Relaxed surfaces of Sc4CoPt (I422)

Miller indices refer to the conventional cell with roughly a = 6.5 Å, c = 5.7 Å. A slab's termination, or an adsorbate's site, needn't be the most stable one. Unless it was free, the lattice is the bulk crystal's, which may come from another functional.

A (110) slab (6 Co, 6 Pt and 24 Sc atoms, net moment 8.7 μB), relaxed in r2SCAN with the first 16 atoms held:
36
Lattice="5.3852 0 0 -0.6781 9.6874 0 0 0 28.5945" pbc="T T F"
Sc 4.067 0.86 12.015
Sc 3.671 3.983 12.015
Sc 1.036 5.704 12.015
Sc 0.64 8.827 12.015
Sc 1.177 2.422 13.637
Sc 3.53 7.266 13.637
Pt 0 0 14.297
Co 3.869 2.422 14.297
Pt 2.354 4.844 14.297
Co 0.838 7.266 14.297
Sc 2.693 0 14.958
Sc -0.339 4.844 14.958
Sc 5.187 1.561 16.58
Sc 2.552 3.282 16.58
Sc 2.156 6.405 16.58
Sc -0.48 8.126 16.58
Sc 5.268 1.338 7.777
Sc 2.465 3.512 7.78
Sc 2.584 0.006 9.037
Sc -0.235 4.837 9.041
Pt 3.868 2.422 9.731
Co 0.029 0.028 9.831
Co 2.322 4.817 9.837
Pt 0.837 7.265 9.839
Sc 3.529 7.267 10.274
Sc 1.177 2.423 10.449
Sc 2.693 0 18.174
Sc 5.043 4.844 18.243
Co 2.352 4.845 18.624
Pt 3.868 2.457 18.83
Pt 0.838 7.229 18.829
Co 5.384 -0.001 18.917
Sc 1.226 2.383 19.607
Sc 3.48 7.306 19.608
Sc 4.077 0.857 20.882
Sc 0.633 8.831 20.881

A (110) slab (3 Co, 3 Pt and 12 Sc atoms, net moment 3 μB), relaxed in r2SCAN with the first 6 atoms held:
18
Lattice="5.3852 0 0 -2.3536 4.8437 0 0 0 26.9727" pbc="T T F"
Sc 0.198 1.561 12.015
Sc 2.834 3.282 12.015
Sc 2.693 0 13.637
Pt 0 0 14.297
Co 1.516 2.422 14.297
Sc -1.177 2.422 14.958
Sc 1.326 0.772 7.67
Sc 1.705 4.072 7.67
Sc -1.177 2.422 8.942
Co 0 0 9.661
Pt 1.516 2.422 9.712
Sc 2.693 0 10.428
Sc 1.331 0.841 16.617
Sc 1.7 4.003 16.617
Sc -1.177 2.422 18.228
Co 0 0 18.647
Pt 1.516 2.422 18.784
Sc 2.693 0 19.583

A (100) slab (4 Co, 4 Pt and 16 Sc atoms, net moment 2.9 μB), relaxed in r2SCAN:
24
Lattice="5.7142 0 0 0 6.4556 0 0 0 26.8771" pbc="T T F"
Sc 4.622 1.483 7.537
Sc 1.092 4.972 7.537
Pt 2.857 0 8.814
Co 0 0 8.999
Sc 1.423 2.204 9.583
Sc 4.291 4.251 9.583
Sc 4.24 1.222 10.749
Sc 1.475 5.234 10.749
Pt 0 3.228 11.838
Co 2.857 3.228 11.854
Sc 1.4 1.138 12.942
Sc 4.314 5.318 12.942
Sc 4.257 2.09 13.935
Sc 1.457 4.366 13.935
Co 0 0 15.024
Pt 2.857 0 15.04
Sc 1.383 2.006 16.128
Sc 4.332 4.45 16.128
Sc 4.28 1.023 17.294
Sc 1.434 5.432 17.294
Co 2.857 3.228 17.878
Pt 0 3.228 18.063
Sc 1.765 1.745 19.34
Sc 3.949 4.711 19.34

A (101) slab (6 Co, 6 Pt and 24 Sc atoms, net moment 1.3 μB), relaxed in r2SCAN:
36
Lattice="6.4556 0 0 0 8.6213 0 0 0 27.7364" pbc="T T F"
Sc 3.291 0.378 7.633
Sc 1.455 5.092 7.998
Pt 5.802 0.418 8.779
Sc 4.691 6.593 9.231
Sc 1.31 2.179 9.325
Sc 4.637 2.938 9.573
Co 0.224 4.915 9.838
Co 3.323 0.635 9.87
Sc 1.407 7.496 9.855
Sc 2.377 4.718 11.294
Sc 5.571 0.442 11.468
Pt 0.202 2.952 11.73
Pt 3.464 7.251 11.741
Sc 5.503 5.435 12.027
Sc 2.303 1.184 12.133
Sc 1.361 7.16 13.525
Sc 4.615 2.832 13.587
Co 3.429 5.338 13.836
Co 0.201 1.066 13.901
Sc 1.387 3.572 14.15
Sc 4.589 7.866 14.211
Sc 5.531 5.22 15.603
Sc 2.275 0.968 15.71
Pt 3.429 3.452 16.007
Pt 0.236 7.774 15.995
Sc 2.344 5.962 16.268
Sc 5.604 1.686 16.443
Co 3.452 1.489 17.899
Co 0.095 5.769 17.866
Sc 4.634 7.529 17.881
Sc 1.409 3.466 18.163
Sc 4.537 4.225 18.411
Sc 1.464 8.432 18.505
Pt 2.574 5.986 18.958
Sc 4.683 1.312 19.738
Sc 0.063 6.026 20.104

A (211) slab (4 Co, 4 Pt and 16 Sc atoms, net moment 2.9 μB), relaxed in r2SCAN with the first 12 atoms held:
24
Lattice="5.3852 0 0 -0.8378 8.5805 0 0 0 23.9189" pbc="T T F"
Co 1.516 4.479 10.027
Sc 4.35 8.473 10.213
Sc 4.208 4.831 10.586
Sc 2.693 2.077 10.756
Sc 1.714 7.016 11.129
Pt 0 2.428 11.315
Co 3.869 0.378 12.604
Sc 1.318 4.371 12.79
Sc 1.177 0.729 13.163
Sc 4.208 6.556 13.333
Sc 4.067 2.914 13.706
Pt 1.516 6.908 13.892
Co 0.09 0.011 7.81
Sc 2.777 4.078 7.831
Sc 2.71 0.35 7.953
Sc 0.288 6.146 8.156
Sc 0.144 2.536 8.615
Pt 3.005 6.552 8.745
Co 0.025 4.83 15.074
Sc 3.755 0.247 15.248
Sc 2.781 5.201 15.725
Sc 1.08 2.546 16.007
Pt 3.759 2.73 16.246
Sc 0.151 7.01 16.188

A (111) slab (12 Co, 12 Pt and 48 Sc atoms, net moment 7.5 μB), relaxed in r2SCAN:
72
Lattice="9.1297 0 0 0 14.6273 0 0 0 25.5996" pbc="T T F"
Pt 0.175 2.312 7.861
Sc 2.731 3.253 7.852
Sc 6.698 11.151 7.971
Sc 0.612 6.19 8.245
Sc 4.88 14.099 8.407
Co 2.308 0.934 8.484
Sc 8.599 14.37 8.454
Sc 3.887 6.771 8.552
Sc 6.844 2.915 8.675
Sc 2.638 10.613 8.681
Pt 0.036 11.767 9.173
Pt 4.655 4.334 9.338
Co 9.115 4.293 9.391
Co 4.748 11.797 9.466
Sc 6.856 5.952 9.615
Sc 2.248 13.476 9.778
Sc 8.615 9.221 9.945
Sc 5.316 9.238 10.075
Sc 3.967 1.824 10.293
Sc 0.8 1.873 10.326
Sc 2.311 5.032 10.646
Sc 6.953 12.617 10.587
Pt 0.08 6.681 10.854
Co 4.634 6.669 10.951
Sc 2.359 8.227 11.142
Co 0.011 14.109 11.08
Pt 4.655 14.021 11.195
Sc 6.908 1.015 11.455
Sc 0.715 11.481 11.767
Sc 3.945 11.472 11.929
Sc 5.271 4.094 11.998
Sc 8.485 4.184 11.975
Sc 6.951 7.419 12.318
Co 0.06 8.953 12.578
Sc 2.36 0.069 12.665
Pt 4.599 8.882 12.661
Pt 0.034 1.662 12.938
Sc 6.925 10.476 12.934
Co 4.625 1.592 13.021
Sc 2.386 3.125 13.281
Sc 3.92 6.361 13.625
Sc 0.706 6.45 13.602
Sc 8.51 13.7 13.671
Sc 5.28 13.69 13.833
Sc 2.343 9.529 14.144
Pt 0.09 11.151 14.405
Sc 6.924 2.317 14.457
Co 4.576 11.063 14.52
Co 0.069 3.876 14.649
Pt 4.645 3.863 14.746
Sc 6.876 5.512 14.954
Sc 2.388 12.555 15.012
Sc 5.365 8.671 15.274
Sc 8.532 8.721 15.306
Sc 0.751 1.306 15.525
Sc 4.05 1.324 15.654
Sc 6.812 11.696 15.822
Sc 2.291 4.592 15.984
Co 0.183 13.375 16.133
Co 4.55 6.252 16.209
Pt 0.09 6.21 16.262
Pt 4.601 13.404 16.426
Sc 2.28 7.629 16.925
Sc 7.203 14.559 16.918
Sc 8.452 3.773 17.047
Co 6.873 9.61 17.115
Sc 4.034 10.802 17.146
Sc 0.315 11.073 17.193
Sc 5.177 4.354 17.354
Sc 2.133 14.021 17.629
Sc 7.296 7.291 17.748
Pt 4.74 8.233 17.738

A (310) slab (6 Co, 6 Pt and 24 Sc atoms, net moment 3.6 μB), relaxed in r2SCAN:
36
Lattice="5.7142 0 0 -2.8571 10.2073 0 0 0 25.967" pbc="T T F"
Sc 1.214 0.099 7.513
Sc -1.515 6.221 7.674
Pt 2.98 2.026 8.051
Co -0.13 2.006 8.186
Sc 1.455 4.305 8.198
Sc 1.514 7.691 8.331
Sc 4.288 0.346 9.707
Sc 4.283 3.706 9.657
Co 2.86 6.022 9.742
Pt 0.017 6.053 9.801
Sc 1.435 1.63 10.22
Sc -1.448 8.396 10.198
Sc 1.421 7.857 11.53
Sc 1.452 4.534 11.644
Pt -2.808 10.138 12.003
Co 0.014 10.128 12.017
Sc -1.384 5.712 12.262
Sc 4.35 2.298 12.485
Sc 1.493 1.785 13.482
Sc -1.384 8.578 13.705
Co 0.014 4.162 13.95
Pt 2.906 4.152 13.964
Sc 1.452 9.756 14.323
Sc 1.421 6.434 14.437
Sc 4.292 2.453 15.747
Sc -1.448 5.894 15.769
Pt 0.017 8.237 16.166
Co 2.86 8.268 16.225
Sc 1.425 0.377 16.31
Sc 1.431 3.737 16.26
Sc 1.514 6.599 17.636
Co 2.727 2.076 17.781
Sc 1.455 9.986 17.769
Pt 0.123 2.057 17.916
Sc -1.515 8.069 18.293
Sc 4.072 3.984 18.454

A (301) slab (12 Co, 12 Pt and 48 Sc atoms, net moment 11.5 μB), relaxed in r2SCAN:
72
Lattice="6.4556 0 0 0 18.3179 0 0 0 26.9829" pbc="T T F"
Sc 4.887 4.771 7.931
Sc 1.79 13.95 7.962
Sc 4.98 1.655 8.21
Sc 1.153 10.995 8.165
Sc 1.724 2.695 8.411
Pt 3.205 6.607 8.729
Pt 6.325 15.551 8.679
Sc 4.477 11.568 8.87
Sc 1.806 17.514 8.998
Sc 5.388 8.126 9.107
Co 0.036 12.93 9.525
Co 3.404 3.864 9.594
Co 0.417 1.19 9.81
Sc 1.032 5.566 10.003
Sc 5.229 17.577 10.047
Sc 2.084 8.558 10.121
Sc 4.182 14.626 10.065
Pt 3.222 1.128 10.285
Pt 6.392 10.258 10.393
Sc 5.431 2.887 10.921
Sc 1.055 15.045 10.944
Sc 4.325 5.885 10.97
Sc 2.122 12.003 11.002
Co 3.121 16.738 11.431
Co 6.436 7.606 11.451
Sc 2.045 3.149 11.735
Sc 5.322 12.382 11.922
Sc 1.182 0.187 12.022
Sc 4.399 9.417 12.112
Pt 0.009 4.943 12.48
Pt 3.157 14.071 12.527
Sc 4.367 0.586 12.822
Sc 1.119 9.74 12.981
Sc 2.017 6.709 13.05
Sc 5.178 15.863 13.07
Co 6.437 2.282 13.48
Co 3.209 11.427 13.503
Sc 5.244 7.001 13.933
Sc 1.95 16.164 13.913
Sc 4.347 3.969 14.002
Sc 1.139 13.123 14.161
Pt 3.237 8.766 14.503
Pt 6.385 17.956 14.456
Sc 1.171 4.292 14.871
Sc 4.41 13.522 14.961
Sc 2.094 1.327 15.061
Sc 5.273 10.56 15.248
Co 3.209 6.103 15.532
Co 6.348 15.289 15.552
Sc 5.35 1.706 15.981
Sc 1.098 7.824 16.013
Sc 4.282 16.983 16.039
Sc 2.204 10.822 16.061
Pt 3.164 3.451 16.59
Pt 6.45 12.581 16.698
Sc 5.311 5.151 16.862
Sc 2.001 14.45 16.936
Sc 0.955 17.401 16.918
Sc 4.26 8.143 16.98
Co 3.645 12.519 17.173
Co 0.176 9.845 17.389
Co 3.264 0.779 17.457
Sc 2.16 5.583 17.876
Sc 5.034 14.513 17.985
Sc 1.249 2.141 18.113
Pt 6.432 7.102 18.253
Pt 3.097 16.476 18.304
Sc 4.952 11.015 18.572
Sc 4.381 2.714 18.818
Sc 1.752 12.054 18.773
Sc 5.017 18.077 19.021
Sc 1.66 8.938 19.052

A (332) slab (8 Co, 8 Pt and 32 Sc atoms, net moment 5.3 μB), relaxed in r2SCAN:
48
Lattice="9.1297 0 0 0 9.7111 0 0 0 24.478" pbc="T T F"
Sc 2.194 1.115 7.571
Sc 2.242 7.649 7.583
Sc 3.992 4.858 7.671
Pt 4.388 9.323 7.721
Sc 0.744 4.549 7.797
Co 0.232 9.366 7.942
Sc 6.871 8.411 8.428
Sc 8.446 1.922 8.927
Pt 9.119 6.862 8.901
Sc 5.17 1.91 8.958
Sc 6.898 5.25 9.038
Co 4.517 6.879 8.954
Pt 4.564 4.285 10.201
Co 9.119 4.27 10.213
Sc 2.296 5.911 10.19
Sc 3.866 9.158 10.235
Sc 2.253 2.748 10.315
Sc 0.715 9.175 10.289
Sc 6.823 3.265 11.434
Sc 6.839 0.091 11.493
Co 4.549 1.748 11.521
Pt 9.114 1.766 11.595
Sc 5.236 6.618 11.551
Sc 8.477 6.639 11.57
Sc 0.671 4.111 12.927
Sc 3.913 4.089 12.909
Pt 4.549 8.963 12.883
Sc 2.274 0.927 12.985
Sc 2.258 7.464 13.044
Co 9.114 8.981 12.957
Sc 5.28 1.554 14.189
Sc 8.431 1.57 14.243
Sc 6.818 7.98 14.163
Sc 6.861 4.818 14.288
Pt 0 6.444 14.278
Co 4.554 6.459 14.265
Sc 2.333 5.478 15.44
Co 9.082 3.85 15.525
Sc 0.606 8.819 15.52
Pt 4.554 3.867 15.577
Sc 3.881 8.807 15.551
Sc 2.306 2.317 16.05
Co 4.797 1.363 16.537
Sc 5.309 6.18 16.681
Pt 8.953 1.406 16.757
Sc 8.557 5.87 16.807
Sc 6.806 3.079 16.895
Sc 6.759 9.614 16.907

A (312) slab (7 Co, 7 Pt and 28 Sc atoms, net moment 6.3 μB), relaxed in r2SCAN with the first 14 atoms held:
42
Lattice="5.3852 0 0 0.6781 13.3115 0 0 0 26.0464" pbc="T T F"
Co 5.385 6.262 11.362
Pt 3.032 12.917 11.362
Sc 2.693 6.715 11.843
Sc 5.583 8.963 11.952
Sc 3.671 1.797 12.433
Sc 1.177 4.046 12.542
Pt 3.869 4.499 13.023
Co 1.516 11.155 13.023
Sc 4.208 11.608 13.504
Sc 1.036 0.545 13.613
Sc 5.187 6.691 14.094
Sc 2.693 8.939 14.203
Co 2.354 2.737 14.684
Pt 5.385 9.392 14.684
Sc 5.183 0.588 7.654
Sc 2.785 2.7 7.672
Pt 5.519 3.154 8.179
Co 3.151 9.828 8.432
Sc 5.766 10.19 8.459
Sc 3.2 12.471 8.7
Sc 1.293 5.396 9.164
Sc 4.177 7.48 9.181
Co 3.817 1.315 9.657
Pt 1.507 8.036 9.699
Sc 1.182 1.834 10.202
Sc 4.066 4.103 10.312
Sc 2.887 10.189 10.81
Sc 5.733 12.427 10.828
Sc 4.993 3.243 15.234
Sc 2.519 5.486 15.247
Sc 1.358 11.539 15.697
Sc 3.503 0.493 15.825
Co 3.878 7.643 16.213
Pt 0.835 0.986 16.354
Sc 1.319 8.217 16.904
Sc 4.115 10.19 16.978
Sc 2.185 3.155 17.292
Sc 4.894 5.664 17.572
Co 5.208 12.481 17.737
Pt 2.19 5.804 17.764
Sc 2.64 12.768 18.369
Sc 4.753 1.389 18.54

A (321) slab (6 Co, 6 Pt and 24 Sc atoms, net moment 5.6 μB), relaxed in r2SCAN with the first 14 atoms held:
36
Lattice="5.3852 0 0 2.1939 12.9411 0 0 0 25.0277" pbc="T T F"
Sc 4.745 10.675 10.743
Co 1.516 3.876 10.867
Sc 2.693 1.377 11.103
Sc 4.208 4.109 11.485
Pt 5.385 1.61 11.721
Sc 4.35 7.753 11.845
Sc 1.714 6.142 12.452
Co 6.063 12.285 12.576
Sc 1.855 9.786 12.812
Sc 3.371 12.518 13.194
Pt 4.547 10.019 13.43
Sc 1.318 3.22 13.554
Sc 4.067 1.61 14.161
Co 3.032 7.753 14.284
Sc 3.417 10.351 7.662
Co 2.39 12.747 7.841
Sc 2.766 0.161 8.09
Pt 6.074 10.655 8.408
Sc 2.807 3.879 8.656
Sc 5.566 2.185 9.101
Sc 5.657 5.876 9.341
Co 4.49 8.482 9.392
Sc 1.818 8.618 9.771
Pt 3.013 6.158 10.022
Sc 7.437 12.214 10.183
Sc 4.251 5.215 14.495
Sc 5.745 7.999 15.001
Sc 5.925 11.679 15.112
Pt 1.53 5.474 15.156
Sc 3.15 9.915 15.683
Co 5.422 3.177 15.847
Sc 1.112 0.788 16.34
Pt 3.791 0.924 16.624
Sc 2.82 3.442 16.601
Sc 2.998 6.915 16.765
Sc 5.57 4.953 17.424
